Relaxed point defects in Ba7SrTi8O24 (I4mm)

Each is one defect in a periodic cell, named by the atoms that it adds and removes. Nearby atoms may have rearranged, and its site needn't be the most stable one. Unless it was free, the lattice is the bulk crystal's, which may come from another functional.

One O vacancy (Ba14O47Sr2Ti16, charge +2), relaxed in r2SCAN:
79
Lattice="3.9641 -3.9641 8.1753 -3.9641 3.9641 8.1753 -7.9283 -7.9283 0" pbc="T T T"
Ti -5.925 -5.941 2.059
Ti -1.99 -1.998 2.096
O -5.905 -5.916 3.898
O -2.015 -2.017 3.931
Ba -7.897 -7.941 4.006
Sr -3.979 -3.967 4.058
O -5.926 -7.932 5.98
O -7.993 -5.858 5.964
O -3.961 -5.914 5.977
O -5.911 -3.965 5.968
O -2.007 -3.966 5.978
O -3.959 -2.02 5.977
O -0.003 -1.99 5.991
O -2.001 -0.032 5.998
Ti -5.914 -5.93 6.123
Ti -1.982 -5.869 6.143
Ti -1.993 -2.066 6.141
Ti -5.92 -2.003 6.121
Ti 1.981 -2.006 6.12
Ti -1.988 1.762 6.083
O -9.916 -5.877 7.914
O -5.927 -9.911 7.962
O -5.951 -5.948 7.966
O -1.984 -5.93 7.978
O -5.952 -1.988 7.965
O -1.986 -2.001 7.978
Ba -7.903 -7.939 8.12
Ba -3.982 -7.922 8.144
Ba 0.032 -3.961 8.148
Ba -3.987 -0.011 8.146
Ba -7.892 -3.97 8.151
Ba -3.99 -3.971 8.164
Ba 3.936 -3.958 8.156
O -3.969 -9.9 10.117
O -5.958 -7.93 10.099
O -1.961 -7.932 10.075
O -7.921 -5.976 10.107
O -3.97 -5.958 10.117
O 0.007 -5.958 10.094
O -9.9 -3.964 10.105
O -1.971 -3.961 10.109
O -7.925 -1.97 10.092
O -3.971 -1.977 10.108
O 0.01 -1.955 10.109
O -5.965 0 10.115
O -1.963 0.006 10.075
O -3.968 1.975 10.107
Ti -9.903 -5.951 10.228
Ti -1.959 -5.96 10.234
O -5.958 -3.987 10.155
O 1.979 -3.941 10.155
Ti -1.975 -1.976 10.228
Ti -5.953 -9.889 10.278
Ti -5.956 -5.973 10.278
Ti -5.963 -1.967 10.271
O -1.938 -5.98 12.078
O -5.982 -1.947 12.106
O -1.949 -1.943 12.073
Sr -0.104 -0.001 12.138
O -1.952 1.949 12.071
O -5.978 -9.792 12.157
Ba -3.903 -7.93 12.153
O -5.974 -6.068 12.154
Ba -7.949 -3.96 12.183
Ba -3.93 -3.951 12.182
Ba -0.022 -3.972 12.184
Ba -3.954 -0.001 12.189
O -7.854 -6.102 14.11
O -4.024 -6.042 14.137
O 0.071 -1.821 14.114
O -1.984 0.001 14.143
O -1.961 -3.959 14.16
O -5.966 -3.936 14.173
O -3.968 -1.975 14.168
Ti -5.951 -5.729 14.257
Ti -1.974 -1.957 14.296
O -5.948 -6.019 16.086
O -1.962 -1.974 16.139
Ba -3.935 -3.956 16.301

One Ba vacancy (Ba13O48Sr2Ti16, charge -2), loosely relaxed in r2SCAN:
79
Lattice="3.9641 -3.9641 8.1753 -3.9641 3.9641 8.1753 -7.9283 -7.9283 0" pbc="T T T"
Ti -5.98 -5.986 2.117
Ti -1.934 -1.949 2.118
O -5.878 -5.877 3.924
O -2.049 -2.05 3.926
Sr -3.961 -3.963 4.094
O -5.903 -7.924 6.029
O -7.932 -5.907 6.02
O -3.97 -5.921 5.966
O -5.918 -3.96 5.968
O -2.014 -3.975 5.968
O -3.964 -2.016 5.96
O 0.001 -2.025 6.022
O -2.025 -0.005 6.025
Ti -9.862 -5.967 6.093
Ti -5.97 -5.976 6.096
Ti -1.988 -5.918 6.112
Ti -5.935 -1.993 6.111
Ti -1.956 -1.929 6.097
Ti 1.936 -1.94 6.094
O -1.995 1.994 7.947
O -5.935 -9.918 7.954
O -5.942 -5.941 7.967
O -1.988 -5.943 7.978
O -5.946 -1.98 7.975
O -1.987 -1.984 7.967
Ba -3.956 -7.927 8.113
Ba -7.927 -3.964 8.108
Ba -3.961 -3.958 8.119
Ba -0.005 -3.964 8.108
Ba -3.96 -0.003 8.11
Ba -0.003 0.003 8.105
O -3.967 -9.869 10.076
O -5.962 -7.926 10.087
O -1.968 -7.924 10.098
O -7.942 -5.953 10.085
O -3.975 -5.953 10.102
O -0.009 -5.96 10.094
O -9.872 -3.955 10.08
O -5.958 -3.96 10.102
O -1.975 -3.956 10.11
O 1.94 -3.963 10.08
O -7.929 -1.962 10.09
O -3.963 -1.967 10.102
O -0.002 -1.968 10.086
O -5.966 0.003 10.095
O -1.974 0.016 10.092
O -3.973 1.946 10.076
Ti -5.965 -5.974 10.234
Ti -1.945 -5.978 10.239
Ti -5.976 -1.956 10.243
Ti -1.957 -1.959 10.233
Ti -5.908 -9.947 10.288
Ti -9.933 -5.918 10.287
O -9.841 -6.013 12.096
O -5.983 -5.982 12.078
O -1.948 -5.979 12.088
O -5.988 -1.942 12.089
O -1.947 -1.942 12.078
O 1.911 -1.913 12.094
Ba -3.964 -7.96 12.205
Ba -7.95 -3.966 12.205
Ba -3.973 -3.959 12.193
Ba 0.036 -3.963 12.209
Ba -3.966 0.028 12.206
Sr -7.922 -7.929 12.256
O -5.977 -7.928 14.134
O -7.919 -5.98 14.133
O -3.957 -5.959 14.145
O -1.972 -3.967 14.15
O -3.973 -1.974 14.146
O -0.014 -1.954 14.131
O -1.954 -0.003 14.138
O -5.96 -3.968 14.154
Ti -5.974 -5.957 14.29
Ti -1.952 -1.954 14.289
O -5.953 -5.953 16.142
O -1.975 -1.973 16.141
Ba -7.922 -7.927 16.31
Ba -3.965 -3.959 16.274

One Sr vacancy (Ba14O48SrTi16, charge -2), loosely relaxed in r2SCAN:
79
Lattice="3.9641 -3.9641 8.1753 -3.9641 3.9641 8.1753 -7.9283 -7.9283 0" pbc="T T T"
Ti -5.94 -5.95 2.054
Ti -1.985 -1.994 2.053
O -5.916 -5.908 3.9
O -2.018 -2.02 3.899
Ba 0 -0.005 4.018
Sr -3.962 -3.967 4.079
O -5.946 -7.915 5.979
O -7.932 -5.947 5.975
O -3.975 -5.922 5.952
O -5.92 -3.961 5.96
O -2.018 -3.976 5.957
O -3.968 -2.017 5.954
O -0.01 -1.994 5.975
O -1.992 -0.023 5.98
Ti -5.942 -5.954 6.117
Ti -9.942 -5.886 6.104
Ti -1.975 -5.932 6.111
Ti -5.95 -1.987 6.109
Ti -1.983 -1.969 6.116
Ti 2.021 -2.034 6.099
O -5.943 -5.937 7.968
O -1.993 -5.941 7.975
O -5.939 -1.99 7.975
O -1.992 -1.992 7.966
O 1.978 -1.98 7.955
O -1.981 1.976 7.96
Ba -3.962 -7.921 8.104
Ba -7.932 -3.967 8.103
Ba -3.957 -3.971 8.132
Ba -0.007 -3.971 8.106
Ba -3.96 0 8.106
Ba -0.002 -0.001 8.104
O -5.917 -7.925 10.049
O -7.932 -5.911 10.044
O -0.003 -2.014 10.043
O -3.966 -9.898 10.091
O -1.973 -7.916 10.088
O -0.009 -5.955 10.083
O -3.967 -5.949 10.104
O -5.957 -3.953 10.104
O -1.978 -3.957 10.107
O 1.971 -3.964 10.096
O -9.903 -3.946 10.099
O -7.931 -1.964 10.083
O -3.973 -1.972 10.102
O -5.964 0.002 10.086
O -2.016 0.004 10.05
O -3.976 1.975 10.094
Ti -1.978 -5.96 10.235
Ti -5.948 -1.985 10.238
Ti -5.993 -6.005 10.286
Ti -1.93 -1.95 10.287
Ti 1.934 -1.939 10.282
Ti -1.927 1.916 10.275
O -1.951 -5.978 12.083
O -5.93 -5.929 12.097
O -2.002 -2.002 12.1
O 1.996 -2.002 12.093
O -5.987 -1.949 12.085
O -2.001 1.998 12.088
Ba -3.997 -7.932 12.207
Ba -7.93 -4 12.206
Ba -3.964 -3.966 12.195
Ba 0.004 -3.938 12.205
Ba -3.933 -0.005 12.205
O -5.924 -7.933 14.218
O -3.952 -5.953 14.156
O -7.927 -5.925 14.216
O -5.955 -3.969 14.158
O -1.98 -3.97 14.16
O -3.99 -1.984 14.153
O -0.012 -2.013 14.214
O -2.012 -0.002 14.219
Ti -5.999 -5.975 14.279
Ti -1.922 -1.944 14.276
O -1.989 -1.984 16.149
O -5.945 -5.941 16.15
Ba -3.964 -3.962 16.265
Ba 0.007 -0.007 16.309

One Ti vacancy (Ba14O48Sr2Ti15, charge -4), loosely relaxed in r2SCAN:
79
Lattice="3.9641 -3.9641 8.1753 -3.9641 3.9641 8.1753 -7.9283 -7.9283 0" pbc="T T T"
O -5.939 -5.94 0.212
Ti -5.931 -5.935 2.017
Ti -1.993 -1.997 2.015
O -2.016 -2.016 3.859
Ba -7.925 -7.927 4.01
O -5.919 -5.921 4.057
Sr -3.973 -3.978 4.078
O -2.007 -3.922 5.946
O -3.922 -2.009 5.946
O -5.962 -7.931 6.009
O -1.984 -7.726 5.988
O -7.932 -5.965 6.003
Ti -5.931 -5.934 6.049
O -3.965 -5.889 5.991
O -5.888 -3.965 5.995
O -7.726 -1.985 5.987
O -0.042 -1.994 5.957
O -1.994 -0.042 5.958
Ti -5.923 -9.92 6.12
Ti -9.918 -5.922 6.124
Ti -1.984 -5.946 6.13
Ti -5.946 -1.986 6.127
Ti -1.991 -1.992 6.121
Ba -3.881 -8.004 8.015
O -5.942 -5.939 7.978
O -1.973 -5.912 8.034
Ba -8.005 -3.887 8.015
O -5.91 -1.974 8.034
O -1.99 -1.99 7.997
O 1.959 -2.006 8.018
O -2.004 1.957 8.02
Ba -3.96 -3.968 8.121
Ba -0.003 -3.962 8.105
Ba -3.957 0 8.106
Ba -0.005 -0.005 8.082
O -5.952 -7.958 10.004
O -7.959 -5.951 10.003
Ti -5.961 -5.965 10.113
O -3.943 -5.962 10.063
O 0.001 -5.958 10.056
O -1.974 -3.952 10.125
O 1.976 -3.967 10.082
O -5.957 -3.941 10.065
O -3.953 -1.973 10.118
O -0.016 -1.984 10.084
O -5.958 0.003 10.06
O -1.981 -0.013 10.091
O -3.97 1.975 10.079
Ti -5.952 -9.887 10.209
O -3.994 -9.901 10.182
O -1.952 -7.899 10.196
Ti -9.884 -5.955 10.209
Ti -1.974 -5.963 10.225
O -9.9 -3.992 10.187
O -7.899 -1.955 10.193
Ti -5.96 -1.978 10.225
Ti -1.967 -1.97 10.266
O -6.014 -6.014 11.884
O -1.921 -5.948 12.085
O -1.961 -1.961 12.109
O 1.922 -1.962 12.067
O -5.947 -1.922 12.084
O -1.962 1.922 12.068
Ba 0.005 -3.963 12.201
Ba -3.961 0.002 12.201
Ba -4.032 -7.862 12.262
Ba -7.858 -4.033 12.262
Ba -4.046 -4.049 12.269
Sr -7.822 -7.828 12.394
O -5.99 -8.11 14.145
O -8.111 -5.993 14.143
O -1.947 -3.94 14.179
O -0.029 -1.988 14.157
O -3.94 -1.949 14.174
O -1.988 -0.029 14.164
Ti -1.972 -1.974 14.307
Ba -7.845 -7.854 16.229
Ba -4.038 -4.04 16.202
O -1.976 -1.976 16.175

One interstitial Ba atom (Ba15O48Sr2Ti16, charge +2), loosely relaxed in r2SCAN:
81
Lattice="3.9641 -3.9641 8.1753 -3.9641 3.9641 8.1753 -7.9283 -7.9283 0" pbc="T T T"
Ti -6.014 -6.032 2.004
Ti -1.905 -1.927 2.012
Sr -3.96 -3.982 2.554
O -5.83 -5.827 3.835
O -2.09 -2.085 3.844
O -2.144 -5.787 3.873
O -5.807 -2.125 3.866
Ba -3.978 -7.882 4.057
Ba -7.87 -3.98 4.058
Ba -0.054 -3.953 4.058
Ba -3.953 -0.061 4.058
Ba 0.002 -0.004 4.069
Ba -3.971 -3.944 5.107
O -5.979 -7.915 6.031
O -7.926 -5.965 6.021
O -0.004 -1.936 6.033
O -1.955 0.013 6.031
O -3.999 -6.06 6.223
Ti -1.933 -6.014 6.222
O -6.072 -3.962 6.238
O -1.861 -3.902 6.23
Ti 1.993 -2.006 6.153
O -3.947 -1.845 6.237
Ti -1.985 1.965 6.151
Ti -6.022 -6.035 6.302
Ti -6.005 -1.933 6.261
Ti -1.899 -1.919 6.311
O -1.976 -5.947 8.037
O 1.984 -1.984 7.996
O -1.985 1.983 7.992
Ba -3.989 -7.967 8.14
O -6.002 -5.996 8.124
Ba -7.965 -4.002 8.146
Ba 0.037 -3.949 8.147
O -5.965 -1.957 8.07
O -1.929 -1.921 8.133
Ba -7.92 -7.93 8.209
Ba -3.94 0.036 8.153
Ba -3.965 -3.967 8.326
O -2.093 -7.928 9.913
O 0.007 -5.84 9.919
O -7.955 -2.099 9.906
O -5.832 0.041 9.919
O -3.984 -9.935 10.13
O -9.942 -3.98 10.137
O 2.007 -3.94 10.135
O -3.946 2.019 10.133
O -5.962 -7.932 10.182
O -7.938 -5.959 10.179
O -3.975 -5.93 10.159
Ti -2.036 -5.897 10.194
O -5.934 -3.96 10.17
O -1.998 -3.954 10.163
Ti -5.879 -2.06 10.2
O -3.967 -1.993 10.166
O 0.005 -1.965 10.178
O -1.969 0.01 10.184
Ti -5.987 -6.018 10.304
Ti 1.979 -1.991 10.306
Ti -1.92 -1.946 10.305
Ti -1.963 1.957 10.313
O -5.977 -5.976 12.142
O 1.974 -1.974 12.132
O -1.95 -1.948 12.143
O -1.977 1.976 12.138
Ba -3.958 -3.971 12.221
Sr 0.004 -0.012 12.28
O -5.97 -7.928 14.145
O -7.942 -5.961 14.142
O 0.008 -1.952 14.142
O -1.965 0.02 14.147
O -3.955 -5.925 14.173
O -1.997 -3.964 14.174
O -5.939 -3.934 14.164
O -3.986 -1.98 14.158
Ti -6.002 -6.025 14.278
Ti -1.925 -1.941 14.281
Ba -3.973 -3.953 16.006
O -5.99 -5.982 16.122
O -1.947 -1.938 16.118
Ba -0.001 -0.007 16.299

One interstitial Sr atom (Ba14O48Sr3Ti16, charge +2), loosely relaxed in r2SCAN:
81
Lattice="3.9641 -3.9641 8.1753 -3.9641 3.9641 8.1753 -7.9283 -7.9283 0" pbc="T T T"
Ti -5.993 -6.001 2.009
Ti -1.92 -1.929 2.002
Sr -3.96 -3.961 2.755
O -5.787 -5.785 3.84
O -2.144 -2.14 3.837
O -2.187 -5.741 3.882
O -5.752 -2.178 3.874
Ba -3.975 -7.869 4.058
Ba -7.864 -3.981 4.057
Ba -0.057 -3.948 4.057
Ba -3.948 -0.063 4.055
Ba 0.002 -0.002 4.062
Sr -3.972 -3.965 5.219
O -5.98 -7.921 6.024
O -7.936 -5.967 6.018
O -0.023 -1.956 6.018
O -1.973 0.002 6.021
Ti -5.924 -9.91 6.148
Ti -9.898 -5.952 6.149
O -4.016 -6.015 6.194
Ti -1.93 -5.994 6.213
O -6.022 -3.995 6.198
O -1.923 -3.923 6.196
Ti -5.982 -1.928 6.228
O -3.957 -1.914 6.193
Ti -5.996 -6.002 6.295
Ti -1.915 -1.931 6.288
O -1.991 -5.938 8.035
O -5.951 -1.982 8.044
O 1.984 -1.982 7.991
O -1.984 1.985 7.99
Ba -3.978 -7.956 8.138
O -5.993 -5.987 8.121
Ba -7.955 -3.985 8.143
Ba 0.034 -3.944 8.137
O -1.945 -1.938 8.116
Ba -3.941 0.029 8.142
Ba 0.004 -0.006 8.195
Ba -3.963 -3.963 8.343
O -2.053 -7.931 9.911
O 0 -5.874 9.904
O -7.943 -2.05 9.906
O -5.873 0.012 9.907
O -3.974 -9.928 10.136
O -9.93 -3.97 10.142
O 2 -3.955 10.14
O -3.958 2.002 10.137
O -5.963 -7.933 10.176
O -7.937 -5.961 10.172
O -3.966 -5.94 10.173
Ti -2.014 -5.909 10.191
O -5.944 -3.956 10.18
O -1.99 -3.965 10.176
Ti -5.902 -2.022 10.197
O -3.974 -1.987 10.177
O 0.004 -1.969 10.171
O -1.969 0.007 10.176
Ti -5.951 -9.901 10.303
Ti -9.887 -5.965 10.306
Ti -5.984 -5.998 10.31
Ti -1.926 -1.939 10.31
O -5.981 -5.976 12.144
O -1.952 -1.95 12.145
O 1.972 -1.973 12.128
O -1.977 1.976 12.131
Ba -3.96 -3.966 12.225
Sr -7.918 -7.931 12.278
O -5.978 -7.928 14.146
O -7.95 -5.966 14.144
O -0.004 -1.956 14.143
O -1.968 0.009 14.148
O -3.958 -5.945 14.163
O -1.993 -3.988 14.167
O -5.952 -3.933 14.163
O -4.001 -1.98 14.159
Ti -5.982 -6.01 14.283
Ti -1.912 -1.92 14.283
O -5.987 -5.98 16.125
Ba -3.963 -3.959 16.069
O -1.947 -1.942 16.128
Ba -7.923 -7.93 16.305

One interstitial Ti atom (Ba14O48Sr2Ti17, charge +4), loosely relaxed in r2SCAN:
81
Lattice="3.9641 -3.9641 8.1753 -3.9641 3.9641 8.1753 -7.9283 -7.9283 0" pbc="T T T"
Ti -6.135 -6.134 1.735
O -2.3 -4.036 2.012
O -4.042 -2.294 1.999
Ti -1.982 -1.983 2.148
Ti -4.304 -4.3 2.346
O -5.413 -5.412 3.517
O -2.124 -5.893 3.888
Ba -3.997 -7.873 4.032
Ba -7.869 -3.999 4.031
O -2.023 -2.018 3.979
Ba -0.039 -3.973 4.074
Ba -3.973 -0.04 4.075
Ba -0.03 -0.031 4.074
Sr -3.818 -3.819 4.79
O -5.927 -7.86 5.963
O -7.867 -5.923 5.959
O 0.017 -1.953 6.045
O -1.956 0.02 6.05
O -3.962 -5.897 6.074
O -5.897 -3.957 6.076
O -1.93 -3.92 6.124
Ti 1.971 -2.019 6.14
O -3.925 -1.927 6.119
Ti -2.011 1.968 6.141
Ti -1.994 -5.971 6.17
Ti -5.968 -1.998 6.172
Ti -5.953 -5.956 6.274
Ti -1.931 -1.934 6.264
O -5.927 -9.915 7.984
O -9.918 -5.924 7.986
O -1.964 -5.919 7.998
O -5.922 -1.96 7.998
Ba -7.926 -7.928 8.128
Ba -4.001 -7.943 8.059
O -5.965 -5.964 8.082
Ba -7.938 -4.003 8.061
Ba 0.015 -3.997 8.122
O -1.959 -1.958 8.104
Ba -3.995 0.011 8.125
Ba -3.96 -3.956 8.217
O -1.94 -7.943 9.714
O -7.943 -1.936 9.714
O -5.979 -7.954 10.146
O -7.96 -5.979 10.143
O -3.979 -5.989 10.127
O -5.99 -3.973 10.131
O -1.961 -4.001 10.145
O 1.894 -4.043 10.135
O -4.003 -1.959 10.144
O -0.01 -1.978 10.123
O -1.982 -0.009 10.125
O -4.054 1.894 10.132
O -3.978 -9.942 10.153
Ti -2.052 -5.869 10.22
O -9.945 -3.978 10.153
Ti -5.872 -2.056 10.225
Ti -5.992 -6.005 10.269
Ti 1.897 -1.966 10.281
Ti -1.934 -1.931 10.258
Ti -1.953 1.899 10.281
O -1.931 -6.087 12.057
O -5.985 -5.984 12.12
O 1.947 -1.99 12.092
O -1.946 -1.943 12.087
O -1.992 1.95 12.093
Ba -3.983 -3.981 12.21
Sr -0.015 -0.018 12.285
O -5.973 -7.93 14.116
O -7.932 -5.971 14.111
O -1.973 -3.97 14.106
O -3.975 -1.97 14.105
O 0.012 -1.956 14.144
O -1.96 0.015 14.147
Ti -6.022 -6.026 14.198
O -3.964 -5.975 14.165
O -5.978 -3.962 14.17
Ti -1.974 -1.98 14.254
Ba -3.936 -3.936 15.895
O -2.022 -2.021 16.105
O -6.056 -6.057 16.171
Ba -0.097 -0.095 16.266

O in place of one Ba atom (Ba13O49Sr2Ti16, charge -2), loosely relaxed in r2SCAN:
80
Lattice="3.9641 -3.9641 8.1753 -3.9641 3.9641 8.1753 -7.9283 -7.9283 0" pbc="T T T"
Ti -2.005 -1.994 1.797
Ti -6.021 -6.019 2.108
O -1.558 -1.337 3.567
O -5.894 -5.88 3.929
Sr -4.056 -4.047 4.047
Ba -0.025 -3.877 4.015
Ba -3.891 -0.032 4.013
O -2.248 -2.38 4.315
O -5.918 -7.903 6.016
O -7.923 -5.906 6.015
O -3.982 -5.922 5.972
O -5.937 -3.948 5.981
Ti -5.922 -9.852 6.085
Ti -5.946 -5.976 6.094
Ti -9.821 -5.921 6.078
Ti -1.972 -5.86 6.139
O -2.029 -4.009 6.141
Ti -5.874 -1.99 6.136
O -4.03 -1.988 6.127
O -0.034 -2.017 6.076
O -2.036 -0.025 6.085
Ti -1.885 -1.88 6.203
O -5.926 -9.849 7.93
O -9.868 -5.919 7.932
O -1.971 -5.967 8.031
O -5.932 -5.919 7.982
O -5.978 -1.961 8.028
Ba -7.899 -7.895 8.123
Ba -3.948 -7.906 8.11
Ba -3.964 -3.956 8.144
Ba -7.916 -3.941 8.111
Ba 0.004 -3.935 8.099
O -1.974 -1.967 8.109
Ba -3.945 0.011 8.102
O 1.983 -3.842 9.879
O -3.862 1.965 9.919
O -3.927 -9.823 10.068
O -5.925 -7.873 10.098
O -1.919 -7.88 10.127
O -7.88 -5.913 10.089
O -3.91 -5.915 10.126
O 0.075 -5.907 10.105
O -9.84 -3.92 10.072
O -5.927 -3.895 10.131
O -1.939 -3.916 10.145
O -7.898 -1.905 10.123
O -3.927 -1.928 10.141
O 0.033 -1.916 10.126
O -1.918 0.041 10.128
O -5.914 0.084 10.088
Ti -6.004 -5.998 10.237
Ti -1.999 -5.992 10.242
Ti -5.997 -1.986 10.242
Ti -1.972 -1.971 10.213
Ti 1.998 -2.047 10.264
Ti -2.054 1.996 10.266
O -5.975 -5.962 12.089
O -1.916 -5.966 12.11
O -5.985 -1.896 12.108
O -1.942 -1.926 12.142
O 1.938 -1.949 12.098
O -1.948 1.948 12.097
Ba -3.966 -7.954 12.203
Ba -7.963 -3.962 12.202
Ba -3.959 -3.947 12.205
Sr -0.004 -0.004 12.222
O -5.989 -7.951 14.115
O -7.958 -5.981 14.116
O -0.033 -1.965 14.145
O -4.007 -5.96 14.152
O -5.98 -3.992 14.158
O -1.997 -3.948 14.168
O -3.996 -1.972 14.161
Ti -1.923 -1.945 14.183
O -1.981 -0.001 14.152
Ti -5.917 -5.908 14.276
O -5.952 -5.941 16.142
O -1.976 -1.954 16.186
Ba -7.894 -7.899 16.256
Ba -3.975 -3.969 16.253

O in place of one Ba atom (Ba13O49Sr2Ti16, charge -4), loosely relaxed in r2SCAN:
80
Lattice="3.9641 -3.9641 8.1753 -3.9641 3.9641 8.1753 -7.9283 -7.9283 0" pbc="T T T"
Ti -5.878 -5.971 2.112
Ti -1.976 -2.052 2.113
Ti -8.94 -6.914 2.954
O -7.981 -7.872 3.898
O -5.82 -5.809 3.934
O -2.122 -2.109 3.933
Sr -3.98 -3.957 4.108
O -5.891 -7.88 6.012
O -3.991 -5.876 5.982
O -5.947 -3.913 5.958
O -2.05 -3.933 5.985
O -4.007 -1.975 5.954
O -0.045 -2.036 6.009
Ti 1.957 -1.979 6.006
Ti -5.955 -6.012 6.083
O -7.931 -5.864 6.072
Ti -1.992 -5.944 6.127
Ti -5.934 -2.007 6.091
Ti -1.933 -1.985 6.087
O -2.06 0.005 6.077
Ti -1.89 1.881 6.098
O -5.928 -9.927 7.781
O -5.941 -5.913 7.967
O -2.005 -5.924 7.999
O -5.97 -1.959 7.954
O -2.019 -1.988 7.97
O -2.005 2.006 7.996
Ba -7.936 -3.959 8.093
Ba -3.977 -3.954 8.112
Ba -3.973 0.003 8.092
Ba -4.023 -7.981 8.166
Ba 0.045 -3.907 8.167
Ba 0.054 -0.064 8.171
O -9.841 -3.936 10.042
O -7.939 -1.923 10.05
O -5.998 0.012 10.05
O -3.987 1.917 10.036
O -3.827 -9.859 10.055
O -1.973 -7.895 10.083
O -5.967 -7.758 10.124
O -0.024 -5.953 10.077
O -7.946 -5.919 10.062
O -3.959 -5.907 10.096
O 1.934 -4.101 10.054
O -2.021 -3.962 10.099
O -5.983 -3.88 10.085
O -0.173 -1.955 10.123
O -4.05 -1.942 10.085
O -2.013 0.024 10.065
Ti -5.995 -5.987 10.22
Ti -1.981 -5.96 10.203
Ti -5.949 -1.982 10.225
Ti -1.944 -1.948 10.218
Ti -2.039 2.023 10.232
O -1.898 1.897 12.043
O -1.964 -5.961 12.075
O -5.977 -5.904 12.107
O -6.024 -1.904 12.088
O -2.025 -1.946 12.107
Sr 0.075 -0.087 12.131
Ba -3.983 -7.894 12.182
Ba -7.966 -3.973 12.185
Ba -3.981 -3.949 12.179
Ba -0.037 -3.947 12.178
Ba -3.961 0.036 12.189
O 1.913 -1.914 12.307
O -7.924 -5.951 14.083
O -3.983 -5.917 14.123
O -2.008 -3.933 14.126
O -1.973 0.004 14.085
O -5.98 -7.877 14.16
O -5.987 -3.896 14.159
O -4.028 -1.936 14.156
O -0.049 -1.94 14.158
Ti -5.981 -5.989 14.258
Ti -1.947 -1.964 14.257
O -5.958 -5.917 16.117
O -2.01 -1.969 16.114
Ba -0.006 0.003 16.225
Ba -3.978 -3.954 16.254

O in place of one Ba atom (Ba13O49Sr2Ti16, charge -1, atomic moments summing to 0.9 μB), loosely relaxed in r2SCAN:
80
Lattice="3.9641 -3.9641 8.1753 -3.9641 3.9641 8.1753 -7.9283 -7.9283 0" pbc="T T T"
Ti -2.018 -2.012 1.71
Ti -6.026 -6.026 2.111
O -1.387 -1.368 3.551
O -5.88 -5.868 3.925
Sr -4.037 -4.03 4.055
O -2.195 -2.198 4.256
O -5.914 -7.914 6.036
O -7.926 -5.9 6.029
O -3.982 -5.918 5.971
O -5.931 -3.957 5.977
O -3.988 -2.011 6.049
Ti -5.932 -9.826 6.092
Ti -5.938 -5.951 6.099
Ti -9.813 -5.92 6.09
Ti -1.967 -5.871 6.13
O -2.031 -3.979 6.059
Ti -5.884 -1.976 6.123
O -0.043 -2.031 6.087
O -2.039 -0.03 6.089
Ti -1.892 -1.88 6.265
O -5.933 -9.866 7.944
O -9.881 -5.923 7.943
O -5.933 -5.92 7.985
O -1.971 -5.936 8.012
O -5.949 -1.956 8.004
Ba -7.897 -7.884 8.137
Ba -3.944 -7.906 8.108
Ba -3.97 -3.96 8.136
Ba -7.918 -3.938 8.108
Ba 0.001 -3.927 8.094
O -1.978 -1.968 8.129
Ba -3.935 0.009 8.094
O 1.947 -3.873 9.94
O -3.89 1.959 9.94
O -3.942 -9.825 10.074
O -5.93 -7.879 10.111
O -1.927 -7.882 10.12
O -7.892 -5.915 10.106
O -3.917 -5.915 10.123
O 0.072 -5.907 10.117
O -9.841 -3.93 10.08
O -5.93 -3.904 10.125
O -1.946 -3.914 10.148
O -7.898 -1.914 10.115
O -3.933 -1.93 10.143
O 0.017 -1.909 10.142
O -1.926 0.035 10.143
O -5.925 0.082 10.114
Ti -6.002 -5.996 10.241
Ti -2.005 -6 10.243
Ti -6.002 -1.998 10.248
Ti -1.977 -1.979 10.203
Ti 1.994 -2.036 10.281
Ti -2.039 1.988 10.282
O -5.979 -5.965 12.088
O -1.921 -5.972 12.103
O -5.991 -1.906 12.104
O 1.92 -1.937 12.104
O -1.946 1.931 12.104
Ba -3.965 -7.956 12.214
Sr -7.921 -7.915 12.229
Ba -7.966 -3.959 12.216
Ba -3.974 -3.961 12.203
Ba 0.026 -3.954 12.191
O -1.951 -1.936 12.154
Ba -3.961 0.032 12.193
O -5.995 -7.946 14.116
O -7.958 -5.987 14.115
O -0.038 -1.97 14.149
Ti -1.919 -1.929 14.138
O -3.994 -5.964 14.155
O -5.981 -3.982 14.161
O -1.994 -3.969 14.166
O -3.997 -1.982 14.164
O -1.986 -0.023 14.155
Ti -5.927 -5.915 14.278
O -5.957 -5.945 16.137
Ba -3.999 -3.987 16.247
O -1.984 -1.97 16.188
Ba -7.894 -7.887 16.252
